Relaxed structures from a DFT study of an O vacancy near the interface of amorphous Al2O3 on amorphous InGaZn4O7

They can include metastable forms and reference structures, such as a clean host or a free molecule. Learned potentials proposed many of the starting structures, and made any amorphous part.

A periodic cell (Al104Ga22In22O309Zn88, charge +2), relaxed in HSE06:
545
Lattice="11 11 0 -11 11 0 0 0 25.5228" pbc="T T T"
Zn 3.613 4.395 0.034
O 2.198 11.307 0.026
Al -7.372 12.347 0.025
Al 3.643 12.34 0.037
Zn 3.566 15.39 0.026
Zn 0.571 1.368 0.142
O 5.514 14.874 0.147
O -5.405 14.957 0.131
O -2.417 7.787 0.17
Zn 0.582 12.347 0.178
Al -0.294 4.609 0.33
Zn 2.329 6.917 0.267
Al -0.322 15.598 0.271
O -2.462 18.631 0.251
Zn -0.449 7.921 0.424
Zn 5.13 8.634 0.399
Zn -5.886 8.659 0.35
Zn 2.261 17.989 0.356
Zn -0.475 18.902 0.373
Ga 6.681 11.441 0.502
Ga -4.343 11.532 0.497
In -3.614 16.696 0.468
In -3.405 5.851 0.648
O 7.011 9.66 0.612
O -3.975 9.766 0.57
O -7.766 8.864 0.737
O 3.229 8.811 0.76
O 3.043 5.619 1.427
O -4.978 7.226 1.396
Zn 8.642 13.292 1.396
Zn -2.361 13.367 1.36
O 3 16.613 1.419
O 6.069 7.124 1.454
O -7.013 12.878 1.677
O 3.976 12.864 1.698
O -0.526 1.624 1.792
O -0.558 12.612 1.839
O -3.2 3.969 2.046
O -3.236 15.091 1.962
O -0.144 15.515 2.048
O -0.12 4.519 2.116
O 0.854 7.628 2.115
In -3.247 8.463 2.094
O 6.874 12.346 2.093
O -4.098 12.427 2.107
O 0.944 18.656 2.05
In 7.789 8.348 2.172
In 5.761 14.198 2.21
Zn -6.526 6.535 2.344
In -5.295 14.208 2.305
Zn 4.482 6.516 2.44
Zn 1.382 5.741 2.545
O -2.367 6.592 2.541
Zn 1.34 16.744 2.543
Zn 2.36 8.902 2.568
Zn -8.547 8.953 2.563
O 9.524 9.539 2.807
Zn -0.328 10.949 2.793
Zn 10.805 10.988 2.757
O -1.467 9.385 2.963
O -9.28 10.69 3.05
Ga 3.051 11.972 3.033
Zn 0.373 2.841 3.139
O 1.662 10.697 3.05
Ga -7.915 11.984 3.051
Zn 0.385 13.893 3.105
O -2 17.805 3.094
O -6.053 15.886 3.348
O 4.958 15.9 3.259
Zn -0.442 18.932 3.456
In -2.05 4.836 3.621
Zn -0.5 7.721 3.557
O -7.205 7.904 3.61
O 3.787 7.936 3.623
O -4.05 9.569 3.634
In -2.094 15.828 3.584
O 6.953 9.521 3.651
O 2.204 2.482 3.772
O -6.577 10.934 3.755
Zn -4.684 11.587 3.79
Zn 6.272 11.645 3.817
O 2.19 13.465 3.793
O 4.377 11.022 3.869
O 1.972 5.488 4.43
Zn -5.756 8.973 4.437
Zn 5.252 8.974 4.45
O -5.667 13.431 4.394
O 5.501 13.559 4.356
O 2.019 16.452 4.408
Ga 8.689 10.121 4.46
In 3.567 14.835 4.533
In 3.479 3.888 4.645
Ga -2.38 9.986 4.597
O -0.644 14.701 4.639
O -0.776 3.41 4.687
Zn -5.211 5.756 4.816
O -0.749 11.177 4.819
O 10.327 11.217 4.752
O 0.915 8.423 4.905
Zn -5.031 16.686 4.926
O 0.824 19.27 4.917
O -1.039 6.325 5.007
Zn 2.587 7.327 5.065
Zn 1.051 10.373 5.079
O -3.479 15.571 5.061
Zn 2.599 18.31 5.054
O 7.684 11.49 5.24
O -3.405 5.014 5.28
Zn -9.996 10.307 5.263
O -3.379 11.381 5.377
O -4.623 7.395 5.57
Zn -6.678 11.608 5.613
O -1.921 19.678 5.567
In 0.401 4.857 5.722
O 6.273 7.39 5.705
O -2.067 8.638 5.805
Zn 4.219 11.463 5.761
In 0.639 15.741 5.81
Zn -1.533 1.617 5.887
Ga -2.851 6.859 5.913
O 4.665 15.664 6.05
O -8.523 11.299 6.112
Zn -1.645 12.322 6.131
O -6.315 15.668 6.092
O -6.028 9.754 6.212
O 5.066 9.757 6.228
O 2.369 11.185 6.248
In -4.548 14.146 6.177
In 6.459 14.235 6.172
In -0.251 7.976 6.625
Ga 7.732 7.987 6.601
O 1.83 3.625 6.665
Zn 6.651 10.854 6.818
O 1.941 14.503 6.778
O 3.249 18.706 6.821
In -0.275 19.042 6.754
Zn 1.547 1.698 6.946
O 3.134 7.742 6.874
Zn -4.437 10.768 6.931
O -5.606 12.445 7.049
O 5.395 12.429 7.054
Zn 1.527 12.615 7.133
O 8.18 13.422 7.136
Zn -5.616 8.122 7.229
O -2.805 13.385 7.221
Zn 5.056 8.118 7.272
Zn -8.034 9.648 7.315
O 0.528 17.156 7.319
O 0.532 6.167 7.415
O 0.834 20.613 7.383
Zn 2.662 9.599 7.525
O -0.26 1.534 7.567
O -2.275 6.9 7.741
O 0.706 9.401 7.698
O -0.289 12.45 7.686
O -2.031 18.227 7.817
O 7.252 9.317 7.851
Zn 4.677 16.112 7.941
Zn 4.683 5.106 7.97
O -4.744 15.037 8.206
O 6.237 15.021 8.186
Zn 2.374 17.797 8.233
Zn 2.261 6.758 8.274
O -4.265 9.576 8.432
Zn -1.293 2.877 8.537
Ga 1.962 3.827 8.529
O -5.411 6.735 8.544
O 5.575 6.785 8.574
Zn -10.862 10.914 8.634
Zn 4.261 12.112 8.609
Zn -6.766 12.206 8.591
Zn -1.303 13.89 8.576
Ga 2.024 14.792 8.629
Zn -3.707 5.624 8.837
Zn 0.027 10.833 8.765
Zn -4.012 13.362 8.83
Zn 6.996 13.367 8.798
O -7.139 10.317 8.926
O -8.442 13.126 8.902
Zn -0.77 5.733 8.957
O 3.853 10.235 8.968
O 2.594 13.074 8.992
Zn -3.784 16.588 8.991
Zn -0.775 16.773 8.953
O 3.116 5.111 9.115
O 3.131 16.14 9.136
In -2.664 8.506 9.154
O -2.222 4.468 9.341
O -2.213 15.519 9.349
O 0.391 4.029 9.424
O 0.4 15.058 9.407
In 8.402 8.61 9.486
O -1.532 10.137 9.747
O 9.616 10.24 9.716
O 2.253 18.782 9.816
O 2.381 7.661 9.922
O -5.312 12.41 9.949
O 5.702 12.407 10.003
Zn -5.314 10.231 10.09
O -2.427 13.068 10.114
O 8.544 13.062 10.086
O -0.564 7.134 10.278
O -9.8 11.014 10.284
O -0.603 18.163 10.3
O -3.466 7.089 10.426
Zn -5.466 7.265 10.407
Zn 5.479 7.314 10.432
O 1.181 10.962 10.371
O -3.506 18.059 10.478
In -8.152 9.622 10.665
In 2.78 9.553 10.714
Zn 5.454 10.497 10.652
Ga 8.608 11.409 10.821
Ga -2.466 11.393 10.858
In -8.812 12.721 11.007
Ga -2.574 3.709 11.114
Ga 1.062 7.229 11.102
O 7.306 10.158 11.139
In 2.187 12.669 11.076
Ga -2.568 14.681 11.142
Ga 1.047 18.3 11.08
Zn 3.455 5.117 11.227
O -6.263 8.824 11.227
O 4.711 8.833 11.345
O -4.389 14.913 11.347
O 6.609 14.951 11.348
Zn 3.453 16.145 11.264
Zn 0.404 4.379 11.393
O -3.853 10.389 11.377
Ga -5.584 13.479 11.408
Ga 5.411 13.557 11.419
Zn 0.414 15.405 11.385
Zn -0.275 9.943 11.474
O -7.282 14.197 11.515
O 3.702 14.212 11.523
Zn -0.144 21.097 11.467
Zn -2.028 6.959 11.749
O -7.489 11.312 11.811
O 3.655 11.283 11.764
Zn -2.037 17.898 11.81
O -1.394 4.945 11.855
O -1.388 15.927 11.868
O 4.934 6.136 11.962
O -6.062 6.155 11.967
O 1.687 16.8 12.042
O 1.694 5.747 12.078
O 1.175 8.787 12.068
O 1.2 19.846 12.056
O 0.712 2.637 12.162
O -1.249 11.428 12.211
O 0.718 13.659 12.151
O 9.704 11.42 12.268
O -1.594 19.635 12.645
O -1.597 8.657 12.668
Zn -4.532 5.333 12.801
Zn -4.542 16.29 12.795
O -2.558 2.663 12.88
O -2.54 13.659 12.913
Zn -6.28 7.873 12.988
Zn -3.269 9.587 13.036
Zn 7.796 9.594 13.033
Zn 4.727 7.788 13.059
O -5.359 12.635 13.136
O 5.674 12.611 13.108
Ga -0.816 12.975 13.142
Ga -0.829 2.014 13.173
Al -6.866 11.527 13.415
Al 4.159 11.539 13.428
O -2.998 6.247 13.625
O -2.999 17.224 13.632
Zn 0.004 8.565 13.742
Zn 0.019 19.583 13.701
Zn -1.334 5.286 13.814
Zn -1.332 16.265 13.835
O 2.989 7.531 13.907
O 2.998 18.544 13.89
Al 1.999 6.06 14.056
O -4.658 8.332 14.107
O 6.352 8.331 14.105
Ga -3.888 13.419 14.134
Ga 7.115 13.441 14.124
Zn -6.695 14.253 14.089
Zn 4.288 14.288 14.086
Al 1.995 17.09 14.055
Zn 1.572 2.668 14.168
O 2.712 4.417 14.244
O 3.165 12.691 14.162
Zn 1.538 13.724 14.171
O 2.708 15.449 14.235
O 0.211 17.674 14.238
O 0.215 6.654 14.251
O -6.771 9.983 14.341
O -7.804 12.653 14.275
O -4.822 15.064 14.346
O 6.164 15.071 14.336
O 0.202 1.233 14.422
O -0.502 3.708 14.407
O 4.226 10 14.353
O 0.211 12.239 14.415
O -0.448 14.723 14.415
O -3.792 10.647 14.617
O 7.21 10.648 14.579
O 1.236 9.633 14.851
O 1.233 20.627 14.855
Al -3.437 7.324 14.987
Al -8.146 8.928 14.958
Al 2.849 8.926 14.962
Al -3.43 18.315 14.988
Al -5.21 9.766 15.263
Al 5.798 9.763 15.255
Al -10.643 10.996 15.573
Al 0.364 11.007 15.571
O -1.956 7.825 15.846
O -3.197 12.889 15.777
O 7.795 12.887 15.76
O -1.949 18.815 15.852
O 4.332 5.681 16.003
O 1.818 6.003 16.001
O -1.288 10.422 15.963
O 9.699 10.412 15.952
Al -2.875 11.181 15.99
Al 8.117 11.18 15.976
O 4.336 16.687 16.016
O 1.805 17.014 15.996
Al -0.253 3.76 16.124
Al 0.184 6.7 16.078
O 4.572 14.231 16.149
Al -0.233 14.781 16.135
Al -5.115 15.774 16.064
Al 5.889 15.78 16.065
Al 0.171 17.723 16.065
Al 2.955 4.424 16.153
O -4.198 6.374 16.231
O -6.418 14.237 16.165
Al 2.948 15.45 16.158
O -4.212 17.381 16.225
O 1.48 3.247 16.265
O 1.499 14.257 16.272
O -0.902 5.406 16.592
O -7.82 8.415 16.599
O 3.183 8.415 16.599
O -5.672 11.157 16.559
O 5.341 11.168 16.552
O -0.903 16.42 16.588
O -4.624 8.898 16.7
O 6.402 8.914 16.692
O -3.609 4.15 16.975
Al -1.271 8.964 16.972
O -3.608 15.159 16.977
Al -1.278 19.966 16.981
O 0.328 8.188 17.072
O -10.118 11.537 17.078
O 0.904 11.55 17.068
Al -6.167 12.775 17.117
Al 4.841 12.785 17.12
O 0.323 19.196 17.081
O -1.166 2.862 17.258
O -1.153 13.88 17.258
Al 3.496 6.487 17.397
Al 3.512 17.497 17.418
Al 1.604 1.993 17.543
Al 1.619 13.003 17.55
Al -3.044 13.537 17.532
Al 7.956 13.524 17.533
Al -2.451 16.358 17.547
Al -2.455 5.352 17.55
O -3.265 11.017 17.731
O 7.74 11.036 17.726
Al -4.577 7.456 17.797
Al 6.414 7.458 17.784
Al 1.918 8.648 17.839
Al 1.917 19.651 17.837
O 3.06 4.723 17.929
O -7.726 12.524 17.938
O 3.288 12.529 17.943
O 3.067 15.734 17.937
Al -4.916 10.242 17.977
Al 6.092 10.254 17.976
O -4.839 13.34 18.206
O 6.163 13.341 18.208
O -5.975 6.56 18.439
O 5.012 6.563 18.42
O -3.217 6.593 18.564
O 2.409 7.186 18.619
O -3.226 17.596 18.554
O 2.417 18.198 18.631
O -1.521 9.434 18.667
O -1.526 20.442 18.676
O -8.791 10.034 18.844
O 2.221 10.037 18.834
O 1.079 2.94 18.93
O 1.093 13.948 18.936
Al -0.814 3.068 19.117
O -1.832 4.574 19.104
O -5.01 8.819 19.076
O 5.974 8.823 19.057
O -2.216 12.902 19.095
O 8.773 12.905 19.111
Al -0.808 14.075 19.11
O -1.832 15.581 19.101
Al -2.059 11.142 19.236
Al -7.675 11.334 19.247
Al 3.335 11.336 19.248
O -5.916 11.127 19.313
O 5.095 11.128 19.329
Al 8.94 11.147 19.254
Al 2.492 4.184 19.477
Al 2.522 15.191 19.493
Al -5.274 14.106 19.713
Al 5.747 14.1 19.726
O -4.562 15.699 20.049
O -4.543 4.694 20.057
O 1.128 5.288 20.071
Al -5.801 5.935 20.081
Al 5.18 5.941 20.061
O 0.729 8.411 20.129
Al -0.997 8.509 20.058
O -7.075 14.11 20.086
O 3.952 14.108 20.102
O 1.148 16.296 20.075
Al -2.826 16.637 20.14
Al -0.999 19.524 20.074
Al -2.817 5.629 20.154
O 0.726 19.415 20.16
Al 2.018 6.954 20.323
O -0.318 11.251 20.256
O 10.671 11.253 20.268
Al 2.032 17.963 20.337
Al -9.821 10.15 20.423
Al 1.188 10.141 20.415
O -1.669 7.002 20.464
Al 5.033 8.657 20.547
O -1.694 18.024 20.458
O 3.562 5.589 20.625
Al -5.947 8.644 20.567
O -3.242 10.809 20.551
O 7.76 10.799 20.573
O 3.582 16.575 20.638
Al -4.895 11.346 20.841
O -8.552 11.427 20.788
O 2.455 11.421 20.783
Al 6.11 11.344 20.869
O -0.468 14.026 20.948
O -0.475 3.019 20.959
O -7.674 8.332 20.974
O 3.306 8.35 20.956
O -5.118 13.064 21.131
O 5.909 13.067 21.149
O -5.132 7.16 21.19
O 5.853 7.173 21.163
Al 0.561 4.357 21.423
Al 0.589 15.347 21.414
O -1.472 9.191 21.64
Al -0.251 1.417 21.684
O -5.697 9.993 21.651
O 5.309 9.976 21.665
Al -0.242 12.42 21.659
O -1.477 20.191 21.668
Al -6.774 13.617 21.815
Al 4.26 13.632 21.844
O 2.18 3.769 22.043
O -2.626 5.553 22.024
O 2.205 14.747 22.035
O -2.609 16.535 21.996
O 1.827 6.648 22.126
O 1.854 17.639 22.136
Al -1.967 7.302 22.186
Al -2.586 10.487 22.214
Al -1.967 18.283 22.189
O 0.967 10.063 22.347
Al 8.396 10.473 22.253
O -10.054 10.089 22.358
Al 3.277 5.349 22.484
O -1.751 12.125 22.513
Al 3.3 16.333 22.503
Al -8.648 11.32 22.578
Al 2.364 11.317 22.568
O 9.25 12.098 22.554
Al -8.001 8.064 22.741
Al 2.965 8.086 22.72
O 3.97 12.149 22.776
O -7.044 12.152 22.773
O -6.314 15.067 22.771
O 4.724 15.078 22.817
O 1.077 1.623 22.946
O 1.079 12.605 22.927
O -0.193 15.81 22.946
O -0.211 4.835 22.957
Al 5.957 7.241 23.034
O -3.354 7.939 23.012
O 7.644 7.894 23.034
O -4.152 11.323 22.988
O 6.841 11.322 22.999
O 4.199 6.848 23.13
Al -5.008 7.219 23.08
O -6.77 6.824 23.162
Al -2.038 4.596 23.341
O -0.563 7.504 23.273
O -3.441 14.363 23.345
Al -2.016 15.549 23.28
O -0.555 18.486 23.267
Al -0.373 9.317 23.362
Al -5.919 10.573 23.372
Al 5.079 10.561 23.389
O 7.575 14.377 23.413
Al -0.387 20.306 23.354
O -7.734 9.848 23.471
O 3.267 9.855 23.484
Al -3.087 12.65 23.53
Al 0.813 6.368 23.635
Al 7.907 12.655 23.554
Al 0.839 17.358 23.637
Al 1.671 3.282 23.767
Al 1.656 14.257 23.757
O 8.948 9.9 23.925
O -2.021 9.962 23.884
Al -4.97 15.18 23.898
Al 6.054 15.217 23.994
O 2.306 5.112 24.084
O 5.768 8.85 24.098
O -5.225 8.883 24.077
O 2.288 16.081 24.075
O -4.519 16.852 24.088
O -4.447 5.877 24.213
O 1.938 7.885 24.197
O 1.953 18.868 24.208
Al -3.284 8.909 24.545
Al 7.706 8.824 24.589
O 3.005 13.721 24.774
O -7.956 13.753 24.763
Al -8.874 9.576 24.978
Al 2.137 9.57 24.999
O 0.418 3.2 25.083
O -1.905 4.764 25.12
O 0.315 9.557 25.073
O -5.934 11.43 25.073
O 5.069 11.388 25.095
O 0.381 14.158 25.065
O -1.937 15.735 25.058
O 0.304 20.533 25.059
O 8.03 12.441 25.274
O -2.977 12.503 25.259
O 0.378 6.171 25.418
O 0.353 17.161 25.398
O -8.819 11.327 25.485
